Relaxed structures: Pnma PtSi(101) on Cmcm ScGe(111)

3 cells of PtSi(101) on 3 of ScGe(111), with [11-1] along [3-1-2]; the film is strained by −0.1% and −2.6% in the plane and +1.2% along its normal. The learned potential PET-MAD placed the film on the substrate, for up to three pairs of terminations. DFT then relaxed up to 6 Å on each side of the interface, with the rest of the substrate held and the rest of the film rigid, and the same atoms of each slab alone.

The interface (30 Ge, 36 Pt, 30 Sc and 36 Si atoms), relaxed in r2SCAN+rVV10:
132
Lattice="6.9001 5.2909 0 -9.35 5.2909 0 0 0 38.4" pbc="T T F"
Ge -0.966 1.566 7.196
Ge -4.9 6.857 7.196
Ge 0.517 6.857 7.196
Sc -5.141 4.139 7.508
Sc 0.275 4.139 7.508
Sc -3.658 9.43 7.508
Ge -2.453 3.479 7.961
Ge 2.964 3.479 7.961
Sc -7.683 6.298 8.014
Sc -2.267 6.298 8.014
Sc 3.15 6.298 8.014
Ge -0.969 8.77 7.961
Sc -1.166 1.563 10.036
Ge -6.305 4.324 9.953
Ge -0.889 4.325 9.953
Ge 4.528 4.325 9.953
Sc -5.099 6.854 10.036
Sc 0.318 6.854 10.036
Sc -3.721 3.616 10.622
Sc 1.696 3.616 10.622
Sc -2.238 8.907 10.622
Ge -7.965 6.147 10.754
Ge -2.548 6.147 10.754
Ge 2.869 6.147 10.754
Ge -2.353 1.695 12.553
Ge -6.287 6.986 12.553
Ge -0.87 6.986 12.553
Sc -6.59 4.217 12.677
Sc -1.173 4.217 12.677
Sc 4.243 4.217 12.677
Sc 0.207 0.977 13.277
Sc -3.727 6.268 13.277
Sc 1.69 6.268 13.277
Ge -4.03 3.5 13.401
Ge 1.387 3.5 13.401
Ge -2.547 8.791 13.401
Ge 3.046 4.346 15.218
Ge -2.373 4.364 15.234
Ge -0.89 9.663 15.233
Sc -2.632 1.592 15.302
Sc -1.185 6.882 15.33
Sc -6.603 6.884 15.367
Sc -3.731 8.967 15.822
Sc -5.227 3.675 15.859
Sc 0.183 3.674 15.996
Ge -4.041 6.167 16.008
Ge 1.429 6.171 15.994
Ge -0.061 0.92 16.07
Ge 3.075 7.044 17.77
Ge -2.412 6.991 17.912
Ge 1.547 1.776 17.976
Sc -2.664 4.274 18.09
Sc 2.768 4.329 18.085
Sc -1.151 9.523 18.093
Sc 0.215 6.4 18.387
Ge -3.977 8.906 18.373
Ge -5.409 3.571 18.501
Sc -1.237 0.973 18.575
Sc -5.191 6.438 18.588
Ge -0.073 3.693 18.841
Pt 1.254 0.984 20.441
Pt -1.604 7.263 20.482
Pt -1.895 2.875 20.568
Pt 4.48 3.77 20.609
Pt 1.492 5.316 20.574
Si -2.459 9.528 20.613
Pt -5.07 4.65 20.691
Si 3.756 6.102 20.66
Si 0.764 7.724 20.696
Si 2.231 3.045 21.26
Si -0.938 4.979 21.263
Si -4.006 6.744 21.284
Si -0.192 2.138 22.105
Si -3.325 4.002 22.152
Si -6.505 5.769 22.175
Si 5.043 4.646 22.82
Si 1.945 6.318 22.808
Si -1.193 8.158 22.759
Pt -2.635 1.633 23.039
Pt -5.755 3.3 23.05
Pt 0.766 4.245 23.029
Pt -8.863 5.144 23.033
Pt -2.34 6.103 23.038
Pt -5.422 7.819 23.067
Pt -0.262 2.177 24.583
Pt -3.378 3.944 24.588
Pt 3.166 4.836 24.623
Pt -6.503 5.703 24.595
Pt 0.041 6.584 24.633
Pt -3.06 8.367 24.637
Si 2.065 2.729 24.815
Si -1.052 4.482 24.799
Si -4.164 6.249 24.809
Si -2.648 1.618 25.476
Si -5.765 3.382 25.476
Si -8.882 5.145 25.476
Si 4.871 4.206 26.259
Si 1.754 5.97 26.259
Si -1.363 7.734 26.259
Si 0.179 3.074 26.944
Si -2.938 4.838 26.944
Si -6.055 6.601 26.944
Pt -0.954 0.981 27.082
Pt -4.071 2.744 27.082
Pt 2.514 3.606 27.139
Pt -7.188 4.508 27.082
Pt -0.603 5.37 27.139
Pt -3.72 7.134 27.139
Pt 1.421 1.505 28.671
Pt -1.695 3.269 28.671
Pt 4.886 4.206 28.659
Pt -4.812 5.032 28.671
Pt 1.77 5.97 28.659
Pt -1.347 7.734 28.659
Si 4.08 6.444 28.98
Si 0.964 8.208 28.98
Si -2.153 9.972 28.98
Si 2.486 3.523 29.615
Si -0.63 5.286 29.615
Si -3.747 7.05 29.615
Si -0.029 2.554 30.512
Si -3.146 4.318 30.512
Si -6.262 6.081 30.512
Pt -2.407 1.937 31.128
Pt -5.524 3.701 31.128
Pt 1.054 4.621 31.086
Pt -8.64 5.465 31.128
Pt -2.063 6.385 31.086
Pt -5.179 8.148 31.086
Si 5.275 4.975 31.244
Si 2.158 6.738 31.244
Si -0.958 8.502 31.244

The strained slab of Pnma PtSi(101) alone (36 Pt and 36 Si atoms), relaxed in r2SCAN+rVV10:
72
Lattice="6.9001 5.2909 0 -9.35 5.2909 0 0 0 25.6" pbc="T T F"
Si 3.856 6.248 7.166
Pt -1.942 2.951 7.692
Pt 4.365 4.068 7.736
Pt -1.669 7.341 7.749
Si 0.721 7.694 7.682
Si -2.589 9.554 7.659
Pt 1.066 1.074 7.844
Pt -5.038 4.556 7.849
Pt 1.729 5.488 7.793
Si 2.191 3.102 8.429
Si -0.835 4.987 8.363
Si -3.962 6.652 8.403
Si -0.348 2.26 9.247
Si -6.506 5.74 9.207
Si -3.313 3.964 9.279
Si 5.019 4.63 9.909
Si 1.95 6.37 9.936
Si -1.216 8.095 9.898
Pt -5.386 7.769 10.133
Pt -2.647 1.597 10.24
Pt -5.82 3.301 10.208
Pt 0.766 4.275 10.177
Pt -2.282 5.989 10.244
Pt -2.002 10.314 10.216
Pt -0.244 2.159 11.738
Pt -6.499 5.686 11.715
Pt -3.41 3.92 11.76
Pt 3.186 4.785 11.785
Pt 0.074 6.558 11.805
Pt -3.046 8.307 11.807
Si 2.081 2.687 11.921
Si -1.056 4.449 11.94
Si -4.172 6.22 11.926
Si -2.632 1.595 12.612
Si -5.749 3.358 12.612
Si -8.865 5.122 12.612
Si 4.887 4.183 13.395
Si 1.77 5.947 13.395
Si -1.346 7.71 13.395
Si 0.195 3.051 14.08
Si -2.922 4.814 14.08
Si -6.038 6.578 14.08
Pt -0.938 0.957 14.219
Pt -4.055 2.721 14.219
Pt -7.171 4.485 14.219
Pt 2.53 3.583 14.276
Pt -0.587 5.347 14.276
Pt -3.703 7.11 14.276
Pt 1.438 1.482 15.807
Pt -1.679 3.246 15.807
Pt 4.903 4.183 15.796
Pt -4.796 5.009 15.807
Pt 1.786 5.947 15.796
Pt -1.331 7.71 15.796
Si 4.097 6.421 16.117
Si 0.98 8.184 16.117
Si -2.137 9.948 16.117
Si 2.503 3.499 16.752
Si -0.614 5.263 16.752
Si -3.73 7.027 16.752
Si -0.013 2.53 17.648
Si -3.129 4.294 17.648
Si -6.246 6.058 17.648
Pt 1.071 4.598 18.222
Pt -2.046 6.361 18.222
Pt -5.163 8.125 18.222
Pt -2.39 1.914 18.264
Pt -5.507 3.678 18.264
Pt -8.624 5.441 18.264
Si 5.291 4.951 18.381
Si 2.175 6.715 18.381
Si -0.942 8.479 18.381
